Relaxed structures from a DFT study of an adlayer of atomic Pt on Pt(111)

They can include metastable forms and reference structures, such as a clean host or a free molecule. Learned potentials proposed many of the starting structures, and made any amorphous part.

A slab (Pt77), relaxed in rev-vdW-DF2 with the first 38 atoms held:
77
Lattice="12.1874 0 0 -6.0937 10.5546 0 0 0 22.5" pbc="T T F"
Pt 0 0 6
Pt 4.811 0.555 6
Pt 9.622 1.111 6
Pt 2.245 1.667 6
Pt 7.056 2.222 6
Pt -0.321 2.777 6
Pt 4.49 3.333 6
Pt 9.301 3.889 6
Pt 1.924 4.444 6
Pt 6.735 5 6
Pt -0.641 5.555 6
Pt 4.169 6.111 6
Pt -3.207 6.666 6
Pt 1.604 7.222 6
Pt 6.414 7.777 6
Pt -0.962 8.333 6
Pt 3.849 8.888 6
Pt -3.528 9.444 6
Pt 1.283 9.999 6
Pt 3.207 0.37 8.283
Pt 8.018 0.926 8.283
Pt 0.641 1.481 8.283
Pt 5.452 2.037 8.283
Pt 10.263 2.592 8.283
Pt 2.886 3.148 8.283
Pt 7.697 3.703 8.283
Pt 0.321 4.259 8.283
Pt 5.132 4.814 8.283
Pt -2.245 5.37 8.283
Pt 2.566 5.925 8.283
Pt 7.377 6.481 8.283
Pt 0 7.036 8.283
Pt 4.811 7.592 8.283
Pt -2.566 8.147 8.283
Pt 2.245 8.703 8.283
Pt -5.132 9.258 8.283
Pt -0.321 9.814 8.283
Pt 4.49 10.369 8.283
Pt 6.42 0.735 10.534
Pt 3.849 1.843 10.542
Pt 8.667 2.41 10.534
Pt 1.284 2.956 10.542
Pt 6.093 3.515 10.533
Pt -1.283 4.074 10.534
Pt 3.53 4.625 10.534
Pt 8.338 5.189 10.541
Pt 0.963 5.741 10.537
Pt -1.604 6.855 10.542
Pt 3.215 7.407 10.542
Pt 0.648 8.52 10.534
Pt 2.898 10.184 10.541
Pt 1.604 0.175 10.564
Pt 11.236 1.286 10.56
Pt 5.78 6.305 10.562
Pt -4.171 7.97 10.563
Pt 5.466 9.073 10.563
Pt -1.932 9.626 10.561
Pt 4.863 0.584 12.842
Pt 9.588 1.145 12.842
Pt 2.253 1.678 12.831
Pt 7.065 2.227 12.83
Pt -0.325 2.84 12.841
Pt 4.493 3.329 12.837
Pt 9.307 3.906 12.84
Pt 1.93 4.455 12.833
Pt 6.743 4.953 12.838
Pt -0.634 5.565 12.836
Pt 4.136 6.083 12.839
Pt -3.197 6.67 12.831
Pt 1.609 7.23 12.833
Pt -0.901 8.325 12.842
Pt 3.855 8.894 12.832
Pt 1.304 10.008 12.839
Pt 12.109 0.126 12.852
Pt 6.367 7.648 12.853
Pt -3.377 9.465 12.854
Pt -5.13 9.264 14.708

A slab (Pt77), relaxed in rev-vdW-DF2 with the first 38 atoms held:
77
Lattice="12.1874 0 0 -6.0937 10.5546 0 0 0 22.5" pbc="T T F"
Pt 0 0 6
Pt 4.811 0.555 6
Pt 9.622 1.111 6
Pt 2.245 1.667 6
Pt 7.056 2.222 6
Pt -0.321 2.777 6
Pt 4.49 3.333 6
Pt 9.301 3.889 6
Pt 1.924 4.444 6
Pt 6.735 5 6
Pt -0.641 5.555 6
Pt 4.169 6.111 6
Pt -3.207 6.666 6
Pt 1.604 7.222 6
Pt 6.414 7.777 6
Pt -0.962 8.333 6
Pt 3.849 8.888 6
Pt -3.528 9.444 6
Pt 1.283 9.999 6
Pt 3.207 0.37 8.283
Pt 8.018 0.926 8.283
Pt 0.641 1.481 8.283
Pt 5.452 2.037 8.283
Pt 10.263 2.592 8.283
Pt 2.886 3.148 8.283
Pt 7.697 3.703 8.283
Pt 0.321 4.259 8.283
Pt 5.132 4.814 8.283
Pt -2.245 5.37 8.283
Pt 2.566 5.925 8.283
Pt 7.377 6.481 8.283
Pt 0 7.036 8.283
Pt 4.811 7.592 8.283
Pt -2.566 8.147 8.283
Pt 2.245 8.703 8.283
Pt -5.132 9.258 8.283
Pt -0.321 9.814 8.283
Pt 4.49 10.369 8.283
Pt 1.606 0.183 10.539
Pt 6.42 0.744 10.539
Pt 11.231 1.287 10.542
Pt 3.851 1.851 10.539
Pt 1.285 2.961 10.537
Pt 3.522 4.629 10.543
Pt 0.959 5.739 10.54
Pt 3.21 7.405 10.538
Pt 0.645 8.516 10.538
Pt 5.458 9.065 10.538
Pt -1.918 9.633 10.543
Pt 2.89 10.179 10.538
Pt 8.671 2.405 10.551
Pt 6.092 3.523 10.551
Pt -1.284 4.065 10.551
Pt 8.342 5.183 10.57
Pt 5.773 6.286 10.553
Pt -1.605 6.856 10.551
Pt -4.159 7.961 10.551
Pt 4.821 0.573 12.839
Pt 9.636 1.076 12.838
Pt 2.251 1.674 12.838
Pt 7.058 2.215 12.834
Pt -0.286 2.764 12.837
Pt 4.465 3.326 12.838
Pt 9.357 3.815 12.845
Pt 1.921 4.448 12.841
Pt 6.653 4.994 12.847
Pt -0.624 5.563 12.835
Pt 4.14 6.13 12.839
Pt -3.165 6.76 12.846
Pt 1.613 7.229 12.838
Pt 6.415 7.792 12.835
Pt -0.925 8.361 12.837
Pt 3.856 8.891 12.839
Pt -3.519 9.487 12.838
Pt 1.293 10.003 12.835
Pt -6.083 10.553 12.84
Pt 8.354 5.19 14.774

A slab (Pt79), relaxed in rev-vdW-DF2 with the first 38 atoms held:
79
Lattice="12.1874 0 0 -6.0937 10.5546 0 0 0 22.5" pbc="T T F"
Pt 0 0 6
Pt 4.811 0.555 6
Pt 9.622 1.111 6
Pt 2.245 1.667 6
Pt 7.056 2.222 6
Pt -0.321 2.777 6
Pt 4.49 3.333 6
Pt 9.301 3.889 6
Pt 1.924 4.444 6
Pt 6.735 5 6
Pt -0.641 5.555 6
Pt 4.169 6.111 6
Pt -3.207 6.666 6
Pt 1.604 7.222 6
Pt 6.414 7.777 6
Pt -0.962 8.333 6
Pt 3.849 8.888 6
Pt -3.528 9.444 6
Pt 1.283 9.999 6
Pt 3.207 0.37 8.283
Pt 8.018 0.926 8.283
Pt 0.641 1.481 8.283
Pt 5.452 2.037 8.283
Pt 10.263 2.592 8.283
Pt 2.886 3.148 8.283
Pt 7.697 3.703 8.283
Pt 0.321 4.259 8.283
Pt 5.132 4.814 8.283
Pt -2.245 5.37 8.283
Pt 2.566 5.925 8.283
Pt 7.377 6.481 8.283
Pt 0 7.036 8.283
Pt 4.811 7.592 8.283
Pt -2.566 8.147 8.283
Pt 2.245 8.703 8.283
Pt -5.132 9.258 8.283
Pt -0.321 9.814 8.283
Pt 4.49 10.369 8.283
Pt 8.683 2.408 10.544
Pt -1.258 4.065 10.538
Pt 3.52 4.647 10.545
Pt 8.355 5.18 10.531
Pt 5.77 6.307 10.532
Pt -1.588 6.842 10.524
Pt 3.201 7.428 10.537
Pt -4.17 7.96 10.524
Pt 5.447 9.084 10.535
Pt 1.602 0.202 10.561
Pt 6.416 0.751 10.561
Pt 11.222 1.3 10.568
Pt 3.855 1.859 10.561
Pt 1.3 2.965 10.563
Pt 6.101 3.532 10.556
Pt 0.978 5.731 10.557
Pt 0.65 8.532 10.56
Pt -1.923 9.631 10.551
Pt 2.882 10.208 10.564
Pt 4.755 0.413 12.815
Pt 2.207 1.557 12.848
Pt 7.137 2.378 12.764
Pt 4.551 3.496 12.765
Pt 9.37 3.942 12.837
Pt 6.788 5.121 12.833
Pt -0.624 5.549 12.849
Pt 4.175 6.201 12.837
Pt -3.184 6.675 12.832
Pt 6.412 7.805 12.839
Pt -0.975 8.256 12.843
Pt 3.842 8.914 12.844
Pt -3.569 9.384 12.839
Pt 1.236 9.891 12.849
Pt 9.684 1.137 12.924
Pt -0.289 2.787 12.862
Pt 1.903 4.492 12.918
Pt 1.613 7.199 12.858
Pt 6.062 10.536 12.858
Pt 7.768 0.918 14.819
Pt 5.418 1.954 14.783
Pt 3.054 2.955 14.824

A slab (Pt79), relaxed in rev-vdW-DF2 with the first 38 atoms held:
79
Lattice="12.1874 0 0 -6.0937 10.5546 0 0 0 22.5" pbc="T T F"
Pt 0 0 6
Pt 4.811 0.555 6
Pt 9.622 1.111 6
Pt 2.245 1.667 6
Pt 7.056 2.222 6
Pt -0.321 2.777 6
Pt 4.49 3.333 6
Pt 9.301 3.889 6
Pt 1.924 4.444 6
Pt 6.735 5 6
Pt -0.641 5.555 6
Pt 4.169 6.111 6
Pt -3.207 6.666 6
Pt 1.604 7.222 6
Pt 6.414 7.777 6
Pt -0.962 8.333 6
Pt 3.849 8.888 6
Pt -3.528 9.444 6
Pt 1.283 9.999 6
Pt 3.207 0.37 8.283
Pt 8.018 0.926 8.283
Pt 0.641 1.481 8.283
Pt 5.452 2.037 8.283
Pt 10.263 2.592 8.283
Pt 2.886 3.148 8.283
Pt 7.697 3.703 8.283
Pt 0.321 4.259 8.283
Pt 5.132 4.814 8.283
Pt -2.245 5.37 8.283
Pt 2.566 5.925 8.283
Pt 7.377 6.481 8.283
Pt 0 7.036 8.283
Pt 4.811 7.592 8.283
Pt -2.566 8.147 8.283
Pt 2.245 8.703 8.283
Pt -5.132 9.258 8.283
Pt -0.321 9.814 8.283
Pt 4.49 10.369 8.283
Pt 6.418 0.734 10.531
Pt 11.231 1.292 10.549
Pt 3.851 1.843 10.541
Pt 8.662 2.405 10.53
Pt 1.278 2.964 10.533
Pt 6.097 3.519 10.55
Pt -1.285 4.076 10.542
Pt 3.53 4.624 10.532
Pt 0.969 5.746 10.532
Pt 3.218 7.409 10.543
Pt 0.641 8.516 10.549
Pt 2.894 10.182 10.532
Pt 1.6 0.183 10.565
Pt 8.334 5.184 10.567
Pt 5.783 6.287 10.566
Pt -1.596 6.857 10.566
Pt -4.164 7.961 10.566
Pt 5.462 9.078 10.567
Pt -1.92 9.618 10.569
Pt 4.865 0.589 12.845
Pt 9.606 1.121 12.845
Pt 2.243 1.741 12.842
Pt 7.07 2.194 12.84
Pt 4.476 3.321 12.844
Pt 9.314 3.829 12.847
Pt 1.929 4.453 12.838
Pt -0.575 5.532 12.844
Pt 4.124 6.079 12.841
Pt -3.108 6.546 12.777
Pt 1.635 7.219 12.849
Pt 6.281 7.758 12.772
Pt -3.474 9.589 12.78
Pt 1.312 10.015 12.845
Pt 12.113 0.119 12.917
Pt -0.318 2.809 12.852
Pt 6.685 4.872 12.918
Pt -0.818 8.347 12.922
Pt 3.807 8.917 12.852
Pt 7.412 6.537 14.802
Pt -2.634 8.152 14.798
Pt -5.103 9.2 14.807

A slab (Pt79), relaxed in rev-vdW-DF2 with the first 38 atoms held:
79
Lattice="12.1874 0 0 -6.0937 10.5546 0 0 0 22.5" pbc="T T F"
Pt 0 0 6
Pt 4.811 0.555 6
Pt 9.622 1.111 6
Pt 2.245 1.667 6
Pt 7.056 2.222 6
Pt -0.321 2.777 6
Pt 4.49 3.333 6
Pt 9.301 3.889 6
Pt 1.924 4.444 6
Pt 6.735 5 6
Pt -0.641 5.555 6
Pt 4.169 6.111 6
Pt -3.207 6.666 6
Pt 1.604 7.222 6
Pt 6.414 7.777 6
Pt -0.962 8.333 6
Pt 3.849 8.888 6
Pt -3.528 9.444 6
Pt 1.283 9.999 6
Pt 3.207 0.37 8.283
Pt 8.018 0.926 8.283
Pt 0.641 1.481 8.283
Pt 5.452 2.037 8.283
Pt 10.263 2.592 8.283
Pt 2.886 3.148 8.283
Pt 7.697 3.703 8.283
Pt 0.321 4.259 8.283
Pt 5.132 4.814 8.283
Pt -2.245 5.37 8.283
Pt 2.566 5.925 8.283
Pt 7.377 6.481 8.283
Pt 0 7.036 8.283
Pt 4.811 7.592 8.283
Pt -2.566 8.147 8.283
Pt 2.245 8.703 8.283
Pt -5.132 9.258 8.283
Pt -0.321 9.814 8.283
Pt 4.49 10.369 8.283
Pt 1.607 0.186 10.536
Pt 3.844 1.85 10.534
Pt 8.66 2.392 10.536
Pt 6.093 3.521 10.525
Pt 8.346 5.186 10.539
Pt 5.788 6.298 10.523
Pt 3.222 7.411 10.542
Pt -4.163 7.976 10.53
Pt 6.416 0.733 10.553
Pt 11.225 1.3 10.564
Pt 1.265 2.96 10.557
Pt -1.283 4.059 10.553
Pt 3.517 4.618 10.56
Pt 0.965 5.73 10.568
Pt -1.596 6.846 10.559
Pt 0.636 8.514 10.56
Pt 5.446 9.077 10.552
Pt -1.913 9.615 10.565
Pt 2.888 10.169 10.56
Pt 1.732 7.143 12.729
Pt 4.765 0.598 12.849
Pt 9.596 1.091 12.849
Pt 2.243 1.666 12.843
Pt 7.05 2.273 12.839
Pt 4.549 3.322 12.848
Pt 9.263 3.869 12.83
Pt 6.752 5.005 12.842
Pt -0.808 5.573 12.795
Pt 4.272 6.1 12.826
Pt -3.268 6.709 12.835
Pt 6.453 7.784 12.844
Pt 1.195 10.114 12.829
Pt -6.07 10.552 12.848
Pt -0.364 2.691 12.908
Pt 2.066 4.399 12.854
Pt -1.026 8.416 12.905
Pt 3.964 8.901 12.904
Pt -3.549 9.475 12.862
Pt 0.355 4.392 14.784
Pt 0.265 6.979 14.825
Pt 2.113 8.76 14.793

A slab (Pt82), relaxed in rev-vdW-DF2 with the first 38 atoms held:
82
Lattice="12.1874 0 0 -6.0937 10.5546 0 0 0 22.5" pbc="T T F"
Pt 0 0 6
Pt 4.811 0.555 6
Pt 9.622 1.111 6
Pt 2.245 1.667 6
Pt 7.056 2.222 6
Pt -0.321 2.777 6
Pt 4.49 3.333 6
Pt 9.301 3.889 6
Pt 1.924 4.444 6
Pt 6.735 5 6
Pt -0.641 5.555 6
Pt 4.169 6.111 6
Pt -3.207 6.666 6
Pt 1.604 7.222 6
Pt 6.414 7.777 6
Pt -0.962 8.333 6
Pt 3.849 8.888 6
Pt -3.528 9.444 6
Pt 1.283 9.999 6
Pt 3.207 0.37 8.283
Pt 8.018 0.926 8.283
Pt 0.641 1.481 8.283
Pt 5.452 2.037 8.283
Pt 10.263 2.592 8.283
Pt 2.886 3.148 8.283
Pt 7.697 3.703 8.283
Pt 0.321 4.259 8.283
Pt 5.132 4.814 8.283
Pt -2.245 5.37 8.283
Pt 2.566 5.925 8.283
Pt 7.377 6.481 8.283
Pt 0 7.036 8.283
Pt 4.811 7.592 8.283
Pt -2.566 8.147 8.283
Pt 2.245 8.703 8.283
Pt -5.132 9.258 8.283
Pt -0.321 9.814 8.283
Pt 4.49 10.369 8.283
Pt 3.841 1.863 10.548
Pt 1.273 2.965 10.55
Pt -1.28 4.069 10.531
Pt 5.773 6.294 10.533
Pt 3.21 7.406 10.534
Pt 5.454 9.071 10.535
Pt -1.927 9.61 10.547
Pt 1.587 0.186 10.559
Pt 6.433 0.74 10.55
Pt 11.208 1.296 10.562
Pt 8.671 2.41 10.552
Pt 6.107 3.531 10.557
Pt 3.518 4.633 10.553
Pt 8.355 5.197 10.56
Pt 0.971 5.718 10.561
Pt -1.6 6.835 10.553
Pt -4.166 7.948 10.553
Pt 0.652 8.497 10.558
Pt 2.897 10.189 10.552
Pt 4.814 0.552 12.68
Pt 2.083 1.645 12.804
Pt 7.122 2.38 12.807
Pt 4.566 3.481 12.8
Pt -0.855 8.191 12.805
Pt -3.685 9.435 12.797
Pt 1.375 9.851 12.803
Pt 9.648 1.124 12.937
Pt -0.375 2.784 12.866
Pt 9.347 3.93 12.859
Pt 1.902 4.456 12.936
Pt 6.784 5.105 12.864
Pt -0.616 5.49 12.865
Pt 4.191 6.154 12.857
Pt -3.198 6.632 12.937
Pt 1.676 7.127 12.868
Pt 6.374 7.775 12.852
Pt 3.88 8.853 12.857
Pt 5.986 10.544 12.872
Pt 3.238 0.373 14.913
Pt 7.813 0.898 14.857
Pt 5.442 2.009 14.911
Pt 3.011 2.981 14.864
Pt -2.486 8.335 14.86
Pt -0.34 9.837 14.908

A slab (Pt82), relaxed in rev-vdW-DF2 with the first 38 atoms held:
82
Lattice="12.1874 0 0 -6.0937 10.5546 0 0 0 22.5" pbc="T T F"
Pt 0 0 6
Pt 4.811 0.555 6
Pt 9.622 1.111 6
Pt 2.245 1.667 6
Pt 7.056 2.222 6
Pt -0.321 2.777 6
Pt 4.49 3.333 6
Pt 9.301 3.889 6
Pt 1.924 4.444 6
Pt 6.735 5 6
Pt -0.641 5.555 6
Pt 4.169 6.111 6
Pt -3.207 6.666 6
Pt 1.604 7.222 6
Pt 6.414 7.777 6
Pt -0.962 8.333 6
Pt 3.849 8.888 6
Pt -3.528 9.444 6
Pt 1.283 9.999 6
Pt 3.207 0.37 8.283
Pt 8.018 0.926 8.283
Pt 0.641 1.481 8.283
Pt 5.452 2.037 8.283
Pt 10.263 2.592 8.283
Pt 2.886 3.148 8.283
Pt 7.697 3.703 8.283
Pt 0.321 4.259 8.283
Pt 5.132 4.814 8.283
Pt -2.245 5.37 8.283
Pt 2.566 5.925 8.283
Pt 7.377 6.481 8.283
Pt 0 7.036 8.283
Pt 4.811 7.592 8.283
Pt -2.566 8.147 8.283
Pt 2.245 8.703 8.283
Pt -5.132 9.258 8.283
Pt -0.321 9.814 8.283
Pt 4.49 10.369 8.283
Pt 6.435 0.718 10.536
Pt 3.84 1.853 10.537
Pt 8.707 2.405 10.533
Pt 6.098 3.539 10.544
Pt 3.51 4.638 10.545
Pt 3.204 7.405 10.538
Pt 5.458 9.068 10.529
Pt -1.94 9.588 10.539
Pt 1.603 0.185 10.567
Pt 11.226 1.285 10.572
Pt 1.274 2.965 10.556
Pt -1.286 4.075 10.56
Pt 8.351 5.181 10.552
Pt 0.962 5.718 10.555
Pt 5.785 6.295 10.554
Pt -1.592 6.849 10.567
Pt -4.165 7.964 10.57
Pt 0.639 8.498 10.56
Pt 2.894 10.178 10.558
Pt 4.808 0.54 12.66
Pt 7.08 2.224 12.665
Pt 2.108 1.634 12.815
Pt 4.536 3.458 12.763
Pt 9.697 1.086 12.928
Pt -0.348 2.782 12.869
Pt 9.363 3.906 12.903
Pt 1.88 4.491 12.928
Pt 6.745 5.137 12.894
Pt -0.634 5.526 12.878
Pt 4.171 6.162 12.851
Pt -3.191 6.651 12.863
Pt 1.615 7.155 12.86
Pt 6.402 7.799 12.863
Pt -0.98 8.215 12.924
Pt 3.898 8.859 12.853
Pt -3.564 9.362 12.93
Pt 1.396 9.827 12.85
Pt 6.071 10.508 12.868
Pt 2.981 3.063 14.85
Pt -0.356 9.895 14.85
Pt 3.358 0.434 14.893
Pt 7.863 0.977 14.875
Pt 7.584 3.632 14.866
Pt 5.447 2.107 14.968

A slab (Pt82), relaxed in rev-vdW-DF2 with the first 38 atoms held:
82
Lattice="12.1874 0 0 -6.0937 10.5546 0 0 0 22.5" pbc="T T F"
Pt 0 0 6
Pt 4.811 0.555 6
Pt 9.622 1.111 6
Pt 2.245 1.667 6
Pt 7.056 2.222 6
Pt -0.321 2.777 6
Pt 4.49 3.333 6
Pt 9.301 3.889 6
Pt 1.924 4.444 6
Pt 6.735 5 6
Pt -0.641 5.555 6
Pt 4.169 6.111 6
Pt -3.207 6.666 6
Pt 1.604 7.222 6
Pt 6.414 7.777 6
Pt -0.962 8.333 6
Pt 3.849 8.888 6
Pt -3.528 9.444 6
Pt 1.283 9.999 6
Pt 3.207 0.37 8.283
Pt 8.018 0.926 8.283
Pt 0.641 1.481 8.283
Pt 5.452 2.037 8.283
Pt 10.263 2.592 8.283
Pt 2.886 3.148 8.283
Pt 7.697 3.703 8.283
Pt 0.321 4.259 8.283
Pt 5.132 4.814 8.283
Pt -2.245 5.37 8.283
Pt 2.566 5.925 8.283
Pt 7.377 6.481 8.283
Pt 0 7.036 8.283
Pt 4.811 7.592 8.283
Pt -2.566 8.147 8.283
Pt 2.245 8.703 8.283
Pt -5.132 9.258 8.283
Pt -0.321 9.814 8.283
Pt 4.49 10.369 8.283
Pt 3.868 1.848 10.526
Pt 1.282 2.971 10.527
Pt -1.288 4.088 10.537
Pt 5.771 6.271 10.548
Pt 3.189 7.398 10.545
Pt -4.136 7.967 10.533
Pt 5.462 9.094 10.536
Pt 2.866 10.205 10.542
Pt 1.621 0.193 10.55
Pt 6.429 0.727 10.563
Pt 11.222 1.31 10.551
Pt 8.67 2.399 10.559
Pt 6.112 3.514 10.555
Pt 3.527 4.632 10.552
Pt 8.339 5.185 10.565
Pt 0.955 5.759 10.554
Pt -1.594 6.869 10.573
Pt 0.631 8.523 10.597
Pt -1.902 9.625 10.565
Pt 6.423 7.769 12.664
Pt 3.838 8.876 12.668
Pt 0.065 0.201 12.835
Pt 2.288 1.772 12.84
Pt 4.495 3.306 12.843
Pt 1.893 4.439 12.847
Pt -3.188 6.528 12.82
Pt -3.483 9.602 12.805
Pt 4.845 0.602 12.859
Pt 9.598 1.186 12.925
Pt 7.061 2.199 12.871
Pt -0.322 2.854 12.852
Pt 9.301 3.85 12.865
Pt 6.697 4.87 12.926
Pt -0.653 5.542 12.86
Pt 4.114 5.996 12.882
Pt 1.534 7.14 12.904
Pt 1.252 10.041 12.94
Pt -0.921 8.36 12.972
Pt -2.802 8.121 14.849
Pt 7.196 6.544 14.898
Pt 4.797 7.528 14.913
Pt 2.403 8.598 14.897
Pt -5.209 9.238 14.903
Pt 4.519 10.223 14.86

A slab (Pt82), relaxed in rev-vdW-DF2 with the first 38 atoms held:
82
Lattice="12.1874 0 0 -6.0937 10.5546 0 0 0 22.5" pbc="T T F"
Pt 0 0 6
Pt 4.811 0.555 6
Pt 9.622 1.111 6
Pt 2.245 1.667 6
Pt 7.056 2.222 6
Pt -0.321 2.777 6
Pt 4.49 3.333 6
Pt 9.301 3.889 6
Pt 1.924 4.444 6
Pt 6.735 5 6
Pt -0.641 5.555 6
Pt 4.169 6.111 6
Pt -3.207 6.666 6
Pt 1.604 7.222 6
Pt 6.414 7.777 6
Pt -0.962 8.333 6
Pt 3.849 8.888 6
Pt -3.528 9.444 6
Pt 1.283 9.999 6
Pt 3.207 0.37 8.283
Pt 8.018 0.926 8.283
Pt 0.641 1.481 8.283
Pt 5.452 2.037 8.283
Pt 10.263 2.592 8.283
Pt 2.886 3.148 8.283
Pt 7.697 3.703 8.283
Pt 0.321 4.259 8.283
Pt 5.132 4.814 8.283
Pt -2.245 5.37 8.283
Pt 2.566 5.925 8.283
Pt 7.377 6.481 8.283
Pt 0 7.036 8.283
Pt 4.811 7.592 8.283
Pt -2.566 8.147 8.283
Pt 2.245 8.703 8.283
Pt -5.132 9.258 8.283
Pt -0.321 9.814 8.283
Pt 4.49 10.369 8.283
Pt 1.605 0.201 10.548
Pt 8.658 2.379 10.528
Pt -1.281 4.051 10.528
Pt 0.974 5.734 10.538
Pt 5.767 6.257 10.541
Pt -4.151 7.936 10.537
Pt 5.438 9.08 10.542
Pt -1.887 9.622 10.537
Pt 6.426 0.724 10.563
Pt 11.224 1.277 10.551
Pt 3.86 1.853 10.56
Pt 1.299 2.958 10.556
Pt 6.102 3.512 10.57
Pt 3.532 4.64 10.563
Pt 8.338 5.158 10.553
Pt -1.587 6.83 10.552
Pt 3.224 7.402 10.561
Pt 0.661 8.507 10.564
Pt 2.869 10.159 10.582
Pt 6.4 7.779 12.664
Pt -3.523 9.439 12.666
Pt 4.801 0.695 12.818
Pt -0.327 2.78 12.85
Pt 9.321 3.783 12.847
Pt -0.58 5.448 12.85
Pt -3.095 6.46 12.838
Pt -0.886 8.165 12.805
Pt 12.114 0.093 12.883
Pt 9.595 1.111 12.865
Pt 2.192 1.778 12.921
Pt 7.082 2.202 12.86
Pt 4.482 3.38 12.864
Pt 1.927 4.462 12.872
Pt 6.74 4.897 12.928
Pt 4.157 6.067 12.919
Pt 1.653 7.18 12.861
Pt 3.773 8.947 12.901
Pt 1.296 9.992 12.96
Pt -0.571 9.776 14.846
Pt 3.04 0.255 14.898
Pt 7.366 6.62 14.853
Pt 4.94 7.715 14.896
Pt -2.651 8.135 14.897
Pt -5.164 9.309 14.918

A slab (Pt85), relaxed in rev-vdW-DF2 with the first 38 atoms held:
85
Lattice="12.1874 0 0 -6.0937 10.5546 0 0 0 22.5" pbc="T T F"
Pt 0 0 6
Pt 4.811 0.555 6
Pt 9.622 1.111 6
Pt 2.245 1.667 6
Pt 7.056 2.222 6
Pt -0.321 2.777 6
Pt 4.49 3.333 6
Pt 9.301 3.889 6
Pt 1.924 4.444 6
Pt 6.735 5 6
Pt -0.641 5.555 6
Pt 4.169 6.111 6
Pt -3.207 6.666 6
Pt 1.604 7.222 6
Pt 6.414 7.777 6
Pt -0.962 8.333 6
Pt 3.849 8.888 6
Pt -3.528 9.444 6
Pt 1.283 9.999 6
Pt 3.207 0.37 8.283
Pt 8.018 0.926 8.283
Pt 0.641 1.481 8.283
Pt 5.452 2.037 8.283
Pt 10.263 2.592 8.283
Pt 2.886 3.148 8.283
Pt 7.697 3.703 8.283
Pt 0.321 4.259 8.283
Pt 5.132 4.814 8.283
Pt -2.245 5.37 8.283
Pt 2.566 5.925 8.283
Pt 7.377 6.481 8.283
Pt 0 7.036 8.283
Pt 4.811 7.592 8.283
Pt -2.566 8.147 8.283
Pt 2.245 8.703 8.283
Pt -5.132 9.258 8.283
Pt -0.321 9.814 8.283
Pt 4.49 10.369 8.283
Pt 1.574 0.167 10.53
Pt 6.45 0.722 10.532
Pt 3.854 1.842 10.525
Pt 1.261 2.992 10.534
Pt 6.132 3.512 10.543
Pt 3.524 4.645 10.542
Pt -4.181 7.905 10.532
Pt -1.915 9.576 10.533
Pt 11.208 1.297 10.556
Pt 8.654 2.393 10.562
Pt -1.278 4.053 10.56
Pt 8.361 5.17 10.567
Pt 0.975 5.735 10.574
Pt 5.766 6.277 10.562
Pt -1.588 6.822 10.575
Pt 3.221 7.393 10.574
Pt 0.65 8.495 10.566
Pt 5.436 9.076 10.564
Pt 2.873 10.164 10.567
Pt 4.832 0.526 12.682
Pt 2.235 1.685 12.681
Pt 4.529 3.368 12.699
Pt -3.549 9.417 12.68
Pt 6.853 4.941 12.83
Pt 6.285 7.807 12.782
Pt 12.028 0.026 12.869
Pt 9.589 1.102 12.881
Pt 7.155 2.176 12.928
Pt -0.355 2.812 12.928
Pt 9.355 3.819 12.884
Pt 1.898 4.508 12.933
Pt -0.596 5.485 12.892
Pt 4.119 6.154 12.932
Pt -3.104 6.553 12.878
Pt 1.639 7.216 12.898
Pt -0.855 8.185 12.894
Pt 3.781 8.895 12.9
Pt 1.334 9.971 12.944
Pt 0.819 1.494 14.913
Pt 5.427 2.024 14.936
Pt 2.987 3.136 14.928
Pt 5.267 4.736 14.924
Pt 7.251 6.662 14.905
Pt -2.64 8.262 14.935
Pt -0.466 9.906 14.919
Pt -5.065 9.365 14.952
Pt 3.224 0.427 15.067

A slab (Pt85), relaxed in rev-vdW-DF2 with the first 38 atoms held:
85
Lattice="12.1874 0 0 -6.0937 10.5546 0 0 0 22.5" pbc="T T F"
Pt 0 0 6
Pt 4.811 0.555 6
Pt 9.622 1.111 6
Pt 2.245 1.667 6
Pt 7.056 2.222 6
Pt -0.321 2.777 6
Pt 4.49 3.333 6
Pt 9.301 3.889 6
Pt 1.924 4.444 6
Pt 6.735 5 6
Pt -0.641 5.555 6
Pt 4.169 6.111 6
Pt -3.207 6.666 6
Pt 1.604 7.222 6
Pt 6.414 7.777 6
Pt -0.962 8.333 6
Pt 3.849 8.888 6
Pt -3.528 9.444 6
Pt 1.283 9.999 6
Pt 3.207 0.37 8.283
Pt 8.018 0.926 8.283
Pt 0.641 1.481 8.283
Pt 5.452 2.037 8.283
Pt 10.263 2.592 8.283
Pt 2.886 3.148 8.283
Pt 7.697 3.703 8.283
Pt 0.321 4.259 8.283
Pt 5.132 4.814 8.283
Pt -2.245 5.37 8.283
Pt 2.566 5.925 8.283
Pt 7.377 6.481 8.283
Pt 0 7.036 8.283
Pt 4.811 7.592 8.283
Pt -2.566 8.147 8.283
Pt 2.245 8.703 8.283
Pt -5.132 9.258 8.283
Pt -0.321 9.814 8.283
Pt 4.49 10.369 8.283
Pt 8.324 5.152 10.538
Pt -1.58 6.836 10.528
Pt 3.243 7.406 10.534
Pt -4.16 7.971 10.53
Pt 0.672 8.532 10.535
Pt -1.924 9.652 10.548
Pt 1.602 0.187 10.561
Pt 6.423 0.746 10.557
Pt 11.241 1.288 10.556
Pt 3.866 1.838 10.565
Pt 8.668 2.413 10.568
Pt 1.295 2.961 10.564
Pt 6.089 3.52 10.568
Pt -1.292 4.057 10.56
Pt 3.518 4.614 10.56
Pt 0.97 5.71 10.556
Pt 5.774 6.276 10.553
Pt 5.445 9.099 10.55
Pt 2.889 10.196 10.569
Pt -3.227 6.651 12.679
Pt 1.612 7.207 12.69
Pt 6.376 7.762 12.701
Pt -0.967 8.307 12.695
Pt -0.584 5.412 12.844
Pt 4.207 5.98 12.821
Pt 3.864 9.006 12.844
Pt -3.501 9.567 12.849
Pt 9.654 1.167 12.881
Pt 2.254 1.676 12.877
Pt 7.054 2.238 12.875
Pt -0.317 2.745 12.869
Pt 4.479 3.299 12.883
Pt 6.727 4.887 12.937
Pt 1.321 10.15 12.882
Pt -0.01 0.104 12.954
Pt 4.811 0.656 12.952
Pt 9.275 3.809 12.95
Pt 1.926 4.315 12.964
Pt -2.329 5.502 14.893
Pt 2.506 6.008 14.908
Pt 7.378 6.51 14.938
Pt 4.757 7.565 14.945
Pt 2.135 8.615 14.942
Pt -5.219 9.118 14.903
Pt -0.396 9.637 14.893
Pt -0.051 6.956 14.997
Pt -2.607 8.178 14.99
